Relaxed surfaces of Y4PtTe (Pnma)

Miller indices refer to the conventional cell with roughly a = 8.3 Å, b = 4.0 Å, c = 19.6 Å. A slab's termination, or an adsorbate's site, needn't be the most stable one. Unless it was free, the lattice is the bulk crystal's, which may come from another functional.

A (102) slab (8 Pt, 8 Te and 32 Y atoms), relaxed in r2SCAN:
48
Lattice="4.0152 0 0 0 25.5237 0 0 0 29.7004" pbc="T T F"
Te 1.004 6.169 7.841
Y 3.011 3.942 8.894
Y 3.011 8.176 9.235
Te 1.004 10.66 9.405
Y 1.004 13.854 9.354
Y 1.004 17.341 10.28
Y 3.011 20.594 10.543
Pt 1.004 2.782 10.714
Pt 3.011 15.345 10.801
Y 3.011 0.672 10.977
Y 1.004 5.916 11
Y 3.011 11.886 11.556
Y 1.004 8.939 12.111
Y 1.004 23.228 12.131
Pt 1.004 19.507 12.194
Y 3.011 3.677 12.496
Y 1.004 14.527 12.636
Pt 3.011 6.943 12.849
Y 3.011 17.563 13.271
Y 3.011 21.026 13.786
Y 1.004 1.267 14.026
Te 1.004 11.553 14.033
Te 3.011 24.346 14.27
Y 1.004 5.86 14.665
Y 3.011 8.97 15.035
Te 1.004 16.008 15.431
Te 3.011 3.276 15.668
Y 3.011 13.563 15.675
Y 1.004 19.327 15.915
Y 1.004 22.79 16.43
Pt 1.004 7.887 16.851
Y 3.011 0.302 17.065
Y 1.004 11.153 17.204
Pt 3.011 20.846 17.506
Y 3.011 5.891 17.59
Y 3.011 17.126 17.569
Y 1.004 2.943 18.144
Y 3.011 8.913 18.701
Y 1.004 14.158 18.724
Pt 1.004 25.009 18.9
Pt 3.011 12.047 18.986
Y 1.004 19.759 19.157
Y 3.011 23.012 19.42
Y 3.011 0.975 20.346
Te 3.011 4.169 20.295
Y 1.004 6.653 20.465
Y 1.004 10.888 20.806
Te 3.011 8.661 21.86

A (102) slab (8 Pt, 8 Te and 32 Y atoms), relaxed in r2SCAN:
48
Lattice="4.0152 0 0 0 25.5237 0 0 0 27.4574" pbc="T T F"
Y 3.011 3.587 7.7
Y 3.011 8.433 8.25
Te 1.004 10.804 8.324
Y 1.004 13.916 8.317
Te 3.011 23.508 8.535
Y 1.004 17.336 9.223
Y 3.011 20.567 9.397
Pt 1.004 2.936 9.504
Y 1.004 5.89 9.563
Pt 3.011 15.356 9.8
Y 3.011 0.724 9.916
Y 3.011 11.876 10.518
Y 1.004 23.201 10.873
Y 1.004 8.843 11.007
Pt 1.004 19.487 11.097
Y 3.011 3.781 11.374
Pt 3.011 6.823 11.542
Y 1.004 14.513 11.628
Y 3.011 17.532 12.184
Y 3.011 20.992 12.67
Y 1.004 1.322 12.88
Te 1.004 11.496 12.95
Te 3.011 24.351 13.006
Y 1.004 5.885 13.468
Y 3.011 8.944 13.989
Te 3.011 3.333 14.508
Te 1.004 16.002 14.452
Y 3.011 13.508 14.578
Y 1.004 19.361 14.787
Y 1.004 22.822 15.273
Y 3.011 0.317 15.829
Pt 1.004 8.007 15.915
Y 1.004 11.048 16.083
Pt 3.011 20.866 16.36
Y 3.011 5.987 16.451
Y 3.011 17.153 16.585
Y 1.004 2.953 16.94
Y 1.004 14.105 17.542
Pt 1.004 24.997 17.658
Y 3.011 8.94 17.894
Pt 3.011 11.894 17.953
Y 1.004 19.786 18.061
Y 3.011 23.017 18.235
Te 1.004 16.845 18.923
Y 3.011 0.914 19.14
Te 3.011 4.026 19.133
Y 1.004 6.397 19.208
Y 1.004 11.242 19.757

A (001) slab (4 Pt, 4 Te and 16 Y atoms), relaxed in r2SCAN:
24
Lattice="4.0152 0 0 0 8.2607 0 0 0 33.4292" pbc="T T F"
Y 3.011 4.158 7.868
Te 1.004 1.882 8.325
Y 1.004 7.09 8.732
Y 1.004 4.348 10.527
Pt 3.011 6.52 10.661
Y 3.011 1.241 10.82
Y 1.004 7.134 12.743
Pt 1.004 1.91 12.865
Y 3.011 4.021 13.166
Y 3.011 1.164 14.788
Te 3.011 6.289 15.48
Y 1.004 3.806 16.042
Y 1.004 7.936 17.387
Te 3.011 2.158 17.949
Y 3.011 5.295 18.641
Y 3.011 8.151 20.263
Pt 1.004 6.041 20.564
Y 1.004 3.004 20.687
Y 3.011 5.371 22.609
Pt 3.011 2.39 22.768
Y 1.004 0.218 22.902
Y 1.004 2.959 24.697
Te 1.004 6.012 25.104
Y 3.011 0.028 25.561

A (101) slab (8 Pt, 8 Te and 32 Y atoms), relaxed in r2SCAN:
48
Lattice="4.0152 0 0 0 21.1363 0 0 0 30.5098" pbc="T T F"
Y 3.011 1.167 7.677
Te 1.004 12.931 8.098
Y 3.011 10.51 8.532
Pt 1.004 0.002 9.247
Y 3.011 19.036 9.293
Y 1.004 3.652 9.66
Y 3.011 6.823 9.695
Pt 1.004 8.923 10.008
Y 3.011 14.457 9.991
Te 1.004 16.879 10.794
Y 3.011 1.256 10.96
Y 1.004 11.842 11.084
Y 3.011 9.315 11.961
Y 1.004 19.921 12.031
Te 3.011 4.266 12.084
Y 1.004 6.6 12.757
Y 1.004 14.429 12.971
Pt 3.011 12.312 13.169
Y 3.011 17.39 13.326
Pt 3.011 0.008 13.834
Y 1.004 2.137 13.807
Y 1.004 10.775 14.649
Te 3.011 8.029 14.888
Y 3.011 4.776 15.236
Y 1.004 19.589 15.273
Te 1.004 16.336 15.622
Y 3.011 13.59 15.861
Y 3.011 1.092 16.703
Pt 1.004 3.221 16.676
Y 1.004 6.974 17.183
Pt 1.004 12.053 17.34
Y 3.011 9.936 17.538
Y 3.011 17.764 17.753
Te 1.004 20.099 18.426
Y 3.011 4.444 18.479
Y 1.004 15.05 18.548
Y 3.011 12.523 19.426
Y 1.004 1.973 19.55
Te 3.011 7.486 19.716
Y 1.004 9.908 20.519
Pt 3.011 15.442 20.502
Y 1.004 17.542 20.815
Y 3.011 20.713 20.85
Y 1.004 5.329 21.217
Pt 3.011 3.227 21.262
Y 1.004 13.855 21.977
Te 3.011 11.434 22.412
Y 1.004 2.061 22.832

A (100) slab (8 Pt, 8 Te and 32 Y atoms), relaxed in r2SCAN:
48
Lattice="4.0152 0 0 0 19.4552 0 0 0 31.7585" pbc="T T F"
Y 1.004 18.23 7.779
Y 3.011 15.257 8.217
Y 3.011 6.791 8.761
Y 3.011 10.538 8.933
Te 1.004 13.178 9.49
Pt 1.004 8.596 9.679
Pt 3.011 18.485 9.761
Te 3.011 3.67 9.906
Y 1.004 1.124 10.437
Y 1.004 16.506 10.53
Y 1.004 5.501 11.505
Y 3.011 8.316 11.699
Y 1.004 10.966 11.876
Y 3.011 13.873 11.963
Y 3.011 18.525 12.79
Y 3.011 2.817 13.007
Te 1.004 15.783 13.642
Pt 1.004 0.918 13.772
Te 3.011 6.029 13.959
Pt 3.011 10.656 14.009
Y 1.004 12.674 14.639
Y 1.004 8.666 14.764
Y 1.004 4.183 15.622
Y 1.004 18.129 15.802
Y 3.011 1.327 15.957
Y 3.011 15.272 16.137
Y 3.011 10.789 16.994
Y 3.011 6.781 17.12
Pt 1.004 8.799 17.75
Te 1.004 13.426 17.8
Pt 3.011 18.538 17.986
Te 3.011 3.672 18.116
Y 1.004 16.638 18.752
Y 1.004 0.93 18.968
Y 1.004 5.582 19.796
Y 3.011 8.489 19.883
Y 1.004 11.139 20.06
Y 3.011 13.954 20.254
Y 3.011 2.949 21.229
Y 3.011 18.331 21.322
Te 1.004 15.786 21.853
Pt 1.004 0.97 21.997
Pt 3.011 10.86 22.08
Te 3.011 6.277 22.268
Y 1.004 8.918 22.826
Y 1.004 12.664 22.997
Y 1.004 4.198 23.542
Y 3.011 1.225 23.98
